Relaxed structures: amorphous Si82Al18 oxynitride with 66% N

A learned potential made each cell by melting and quenching, and DFT then relaxed it at 0 K.

A cell of the glass, with its volume free (Al7N39O20Si34), relaxed in r2SCAN+rVV10:
100
Lattice="10.674 0 0 0 10.674 0 0 0 10.674" pbc="T T T"
O 8.595 1.379 0.108
N 2.415 8.693 0.202
O 3.805 6.186 0.262
O 6.982 9.993 0.252
O 9.544 6.385 0.369
Si 5.352 9.963 0.435
Si 8.492 10.382 0.43
Si 9.412 2.96 0.617
N 3.322 3.305 0.745
Si 4.41 4.697 0.722
O 0.015 4.037 0.848
N 2.141 1.104 0.896
Si 3.612 7.682 0.918
Al 1.659 10.036 1.168
N 4.999 8.587 1.344
Si 10.424 5.543 1.442
N 4.909 0.618 1.56
O 1.097 6.415 1.582
Si 3.598 1.819 1.673
O 8.86 10.265 2.03
N 9.324 2.47 2.254
N 4.858 4.946 2.335
N 0.778 9.148 2.495
N 3.163 7.487 2.649
Si 1.437 7.569 2.709
N 9.685 5.334 2.972
Al 8.52 1.064 3.135
Al 4.75 8.691 3.206
Si 5.298 0.911 3.285
N 4.065 2.204 3.288
Si 4.135 6.17 3.346
Si 9.689 3.652 3.401
Al 9.859 9.382 3.385
N 6.852 1.539 3.688
Si 4.487 3.839 3.668
O 0.829 6.975 4.079
N 3.275 4.967 4.205
N 5.219 7.211 4.175
Si 9.953 6.514 4.274
N 9.077 7.977 4.328
N 4.979 10.206 4.268
O 9.455 0.185 4.383
N 0.317 3.461 4.55
N 8.584 3.456 4.738
Si 6.996 2.858 4.768
N 5.699 3.875 4.826
Si 1.244 2.512 5.523
O 7.245 9.599 5.531
O 9.799 5.699 5.702
Si 9.815 4.086 5.755
Si 5.55 7.025 5.823
Si 8.308 8.367 5.845
Si 3.115 5.122 5.885
Si 5.673 9.939 5.875
O 2.153 9.254 5.973
N 0.805 0.999 6.11
Al 9.725 0.228 6.171
N 2.478 3.418 6.218
O 2.091 6.29 6.277
O 6.958 2.617 6.411
N 7.229 7.093 6.392
N 4.658 5.74 6.509
Al 2.872 7.811 6.624
N 4.878 8.523 6.616
Al 5.75 4.224 6.749
N 9.511 9.139 6.876
Si 1.862 10.541 6.914
N 5.839 0.372 7.239
O 10.359 3.469 7.155
N 3.21 0.814 7.323
N 8.77 1.094 7.58
Si 7.101 1.496 7.566
Si 3.099 2.559 7.555
N 4.576 3.277 7.802
Si 7.249 6.514 8.016
N 7.125 4.838 8.055
Si 4.497 0.379 8.398
N 3.165 7.801 8.423
Si 4.793 8.267 8.438
Si 10.276 9.13 8.41
N 1.17 9.933 8.392
Si 0.364 3.576 8.647
O 8.653 6.932 8.709
N 1.89 2.857 8.849
O 6.039 7.3 8.833
N 6.807 2.303 9.037
O 0.036 5.078 9.06
N 0.337 7.751 9.121
Si 9.248 1.074 9.185
Si 5.163 2.811 9.306
Si 1.894 8.497 9.26
N 4.833 9.718 9.415
Si 7.137 3.978 9.523
Si 9.996 6.484 9.486
O 10.156 2.464 9.594
N 4.132 1.532 9.659
N 9.497 10.114 9.728
Si 2.618 2.205 10.278
N 5.61 4.102 10.337
O 8.322 3.979 10.621

A cell of the glass, with its volume free (Al8N40O20Si34), relaxed in r2SCAN+rVV10:
102
Lattice="10.5069 0 0 0 10.5069 0 0 0 10.5069" pbc="T T T"
N 1.405 10.454 0.049
N 5.624 3.288 0.136
N 9.186 9.553 0.056
N 7.546 1.395 0.208
Si 8.174 8.201 0.215
Si 9.293 5.186 0.362
N 3.612 8.794 0.656
O 2.644 2.299 0.779
Si 7.167 2.997 0.812
Si 8.172 0.031 1.007
Al 4.029 3.301 1.028
O 9.015 6.865 1.031
Si 2.057 9.302 1.137
Si 1.601 1.161 1.208
N 1.528 4.569 1.343
N 1.022 7.891 1.349
Si 4.501 7.49 1.387
N 7.224 9.041 1.47
N 3.316 6.331 1.828
N 0.25 1.966 1.913
N 9.494 4.406 1.932
Si 1.667 6.266 1.869
N 2.262 0.041 2.346
Si 0.514 3.631 2.303
O 4.704 1.557 2.384
Si 10.157 7.494 2.369
N 7.154 3.068 2.5
N 8.555 0.363 2.663
N 4.565 4.034 2.77
N 5.278 7.151 3.018
Si 4.201 5.635 3.08
Si 7.856 9.345 3.1
Si 3.643 0.498 3.175
Si 5.604 2.728 3.194
Si 8.428 3.96 3.208
Si 9.824 1.323 3.262
N 0.609 6.409 3.271
O 9.117 8.291 3.307
O 4.441 9.616 3.284
O 1.324 3.615 3.78
O 7.818 5.273 3.983
N 9.413 2.834 4.137
Si 5.249 8.536 4.139
O 0.194 0.497 4.318
O 3.065 5.843 4.392
N 6.756 9.513 4.442
N 3.199 1.133 4.697
N 5.884 2.013 4.727
Al 1.176 6.131 5.001
Si 0.346 3.314 5.059
Si 6.601 0.519 5.41
Al 1.546 0.722 5.363
Si 7.111 5.552 5.436
N 5.439 5.283 5.478
N 4.285 8.035 5.485
Si 4.126 6.385 5.554
Si 4.457 1.72 5.688
N 0.148 4.814 5.803
N 8.054 1.17 6.203
O 7.416 6.953 6.153
N 1.028 2.267 6.327
N 7.839 4.359 6.416
O 1.551 9.745 6.351
N 5.26 0.402 6.519
N 1.347 7.29 6.499
N 4.055 3.067 6.65
Al 2.938 8.504 6.682
N 9.225 9.014 6.826
Si 4.711 4.558 6.91
Si 9.423 4.854 6.915
O 3.452 5.661 6.852
Si 0.38 8.665 6.891
Si 7.837 2.739 6.959
Si 8.766 0.059 7.361
Al 2.606 2.559 7.591
Al 8.257 7.557 7.565
O 9.412 3.267 7.677
O 9.514 6.257 7.705
O 3.05 0.925 7.825
Si 0.211 2.249 7.914
Si 4.414 0.072 8.004
N 10.074 0.744 8.237
N 3.895 8.984 8.187
N 6.839 2.605 8.302
N 5.34 4.993 8.435
O 7.505 10.403 8.406
Al 0.954 6.688 8.593
O 0.562 8.489 8.584
N 1.363 3.08 8.858
Si 6.751 1.116 9.204
N 2.753 6.735 9.153
O 5.232 0.578 9.323
Si 6.412 3.993 9.31
O 7.785 7.603 9.275
Si 4.116 5.731 9.493
Al 0.075 9.983 9.514
Si 3.775 8.08 9.594
N 0.21 5.385 9.829
Si 1.537 4.251 10.137
O 3.283 4.398 10.074
N 7.875 4.345 10.312
N 5.026 6.939 10.325

A cell of the glass, with its volume free (Al7N39O20Si34), relaxed in r2SCAN+rVV10:
100
Lattice="10.2982 0 0 0 10.2982 0 0 0 10.2982" pbc="T T T"
N 10.153 5.234 0.135
Si 0.633 6.714 0.241
Si 9.895 9.48 0.164
Si 8.092 7.045 0.329
O 0.656 2.7 0.362
N 6.749 8.204 0.413
Si 4.479 1.71 0.5
N 3.786 8.48 0.629
N 1.213 9.553 0.733
O 8.252 2.174 0.916
Si 3.102 6.951 0.936
N 3.717 3.092 1.132
N 6.255 4.131 1.279
O 4.19 5.865 1.306
N 8.713 9.725 1.424
O 5.243 0.733 1.531
Al 2.125 2.22 1.45
Al 0.06 4.038 1.517
Si 7.586 3.439 1.693
Si 4.678 4.344 1.695
N 1.591 6.824 1.685
Si 8.785 0.993 1.947
Si 7.494 8.611 1.944
N 8.181 7.029 2.046
O 0.064 1.114 2.302
Si 1.185 10.146 2.344
N 2.497 0.829 2.67
O 1.366 3.675 2.704
N 8.825 4.003 2.769
Al 5.298 0.088 3.131
O 8.048 1.537 3.307
Si 1.168 7.196 3.272
N 6.822 9.353 3.29
N 4.541 4.354 3.414
N 0.814 8.872 3.431
Al 8.532 5.943 3.46
O 0.019 6.115 3.705
O 4.01 9.387 3.996
Si 8.734 2.801 4.199
Al 2.952 0.642 4.413
N 5.024 1.548 4.419
Si 1.304 3.519 4.372
N 2.464 7.064 4.43
Si 4.245 3.07 4.461
Si 5.416 5.272 4.556
N 7.1 5.454 4.583
O 2.677 2.532 4.682
Si 7.853 9.396 4.683
N 10.286 2.608 4.87
Si 3.855 7.966 4.855
O 9.383 10.037 4.928
N 5.176 6.938 4.952
N 8.217 7.799 5.096
Si 0.457 9.124 5.103
N 7.561 2.847 5.397
Si 6.42 1.58 5.519
Si 6.847 6.895 5.515
O 6.896 0.024 5.634
N 1.667 4.695 5.567
N 1.622 0.002 5.811
N 4.547 4.166 5.828
Si 1.584 6.452 5.819
N 0.362 7.647 6.034
O 3.711 8.609 6.35
Al 0.335 1.495 6.354
Si 2.962 4.566 6.727
Si 8.995 7.419 6.864
O 8.998 1.269 7.033
N 5.997 1.996 7.13
N 2.708 6.203 7.144
Si 2.815 9.751 7.093
N 7.208 6.992 7.159
Al 7.732 3.066 7.318
N 3.751 0.817 7.438
Si 5.136 3.475 7.406
O 9.059 8.911 7.576
O 9.609 6.031 7.713
N 6.378 4.442 7.847
N 1.166 2.001 7.964
N 3.484 3.477 7.981
Si 8.617 0.07 8.079
Si 5.524 0.735 8.318
O 7.071 0.135 8.409
Si 2.802 1.903 8.386
Si 6.439 6.053 8.365
Si 3.216 7.214 8.398
N 2.464 8.832 8.517
N 9.073 3.391 8.621
N 4.915 6.97 8.871
Si 9.143 5.061 9.002
O 4.968 9.692 9.119
Si 10.234 2.18 9.173
N 9.633 0.509 9.394
O 5.406 1.924 9.487
N 7.681 5.838 9.563
O 2.265 6.586 9.745
Si 5.268 8.339 9.946
N 2.959 1.092 10.056
N 9.682 7.809 10.117
Si 2.671 9.623 10.098

A cell of the glass, with its volume free (Al8N38O21Si33), relaxed in r2SCAN+rVV10:
100
Lattice="10.2991 0 0 0 10.2991 0 0 0 10.2991" pbc="T T T"
Si 3.581 0.511 0.082
N 7.075 9.229 0.149
N 8.477 4.654 0.248
O 0.586 6.073 0.239
N 3.371 6.679 0.219
Si 2.139 5.522 0.524
Al 6.676 4.803 0.654
O 9.808 2.194 0.816
O 5.146 3.809 0.772
Al 0.346 0.67 0.904
Si 9.411 5.888 0.947
Si 6.683 7.728 0.873
O 8.458 7.448 1.063
Al 3.708 8.145 1.453
N 3.95 10.121 1.651
N 5.409 7.417 1.885
N 3.227 2.455 2.134
N 2.05 5.037 2.143
N 6.058 1.563 2.395
Al 4.988 3.075 2.53
N 6.625 4.932 2.549
N 9.401 5.581 2.593
N 0.973 0.117 2.707
Al 2.759 0.809 2.768
O 8.74 0.799 2.786
Si 2.084 3.472 2.825
N 2.351 7.852 2.782
Si 5.128 0.222 2.904
O 0.667 2.669 3.07
Si 5.571 6.208 3.077
Si 2.444 6.206 3.337
Si 7.437 1.66 3.355
O 6.127 9.369 3.372
Si 10.177 1.295 3.451
Si 8.159 4.709 3.474
O 4.052 5.895 3.618
Si 1.196 8.857 3.585
O 10.059 8.059 3.729
N 8.32 3.075 3.891
Si 9.915 6.428 3.976
N 3.917 0.384 4.166
O 5.211 3.337 4.314
O 2.587 3.762 4.331
O 6.442 6.87 4.254
N 1.172 5.976 4.528
Si 6.149 8.396 4.679
N 8.704 5.618 4.914
N 7.028 1.377 5.045
N 9.953 1.106 5.113
N 1.704 9.438 5.201
N 4.526 8.213 5.372
O 7.484 8.869 5.372
Si 3.463 9.647 5.437
Si 8.597 2.179 5.532
Si 5.752 2.435 5.531
Al 3.034 3.15 5.814
Si 0.503 0.028 6.144
Si 1.428 5.379 6.107
O 5.204 5.507 6.227
O 2.728 6.263 6.403
Si 4.25 6.825 6.384
N 4.319 2.163 6.454
N 9.326 3.402 6.55
Si 8.868 5.08 6.513
N 1.676 3.819 6.793
O 9.768 9.109 6.768
Al 7.956 9.567 6.822
N 6.596 3.155 6.919
O 0.044 6.015 6.968
N 3.627 10.047 7.131
O 8.343 1.041 7.157
Si 6.037 4.688 7.383
N 0.838 1.047 7.54
Si 0.443 2.828 7.467
N 7.542 5.574 7.534
Si 4.407 1.148 7.785
Al 0.129 7.716 7.805
N 6.822 8.523 7.91
Si 7.219 1.923 7.984
N 4.26 7.336 8.007
N 6.041 0.746 8.22
Si 3.351 8.768 8.271
N 1.627 8.651 8.368
Si 7.448 7.011 8.454
N 4.909 4.692 8.719
O 0.055 3.364 8.945
N 9.012 7.481 8.931
Si 0.997 10.194 8.925
Si 6.058 9.542 9.044
N 4 1.885 9.347
O 7.813 2.506 9.349
Si 4.58 6.336 9.34
N 4.346 9.42 9.555
Si 4.094 3.535 9.76
N 6.347 6.549 9.885
N 9.85 9.919 9.907
Si 9.16 3.171 10.033
O 2.612 4.196 9.976
Si 8.734 8.725 10.078
N 1.906 0.462 10.239
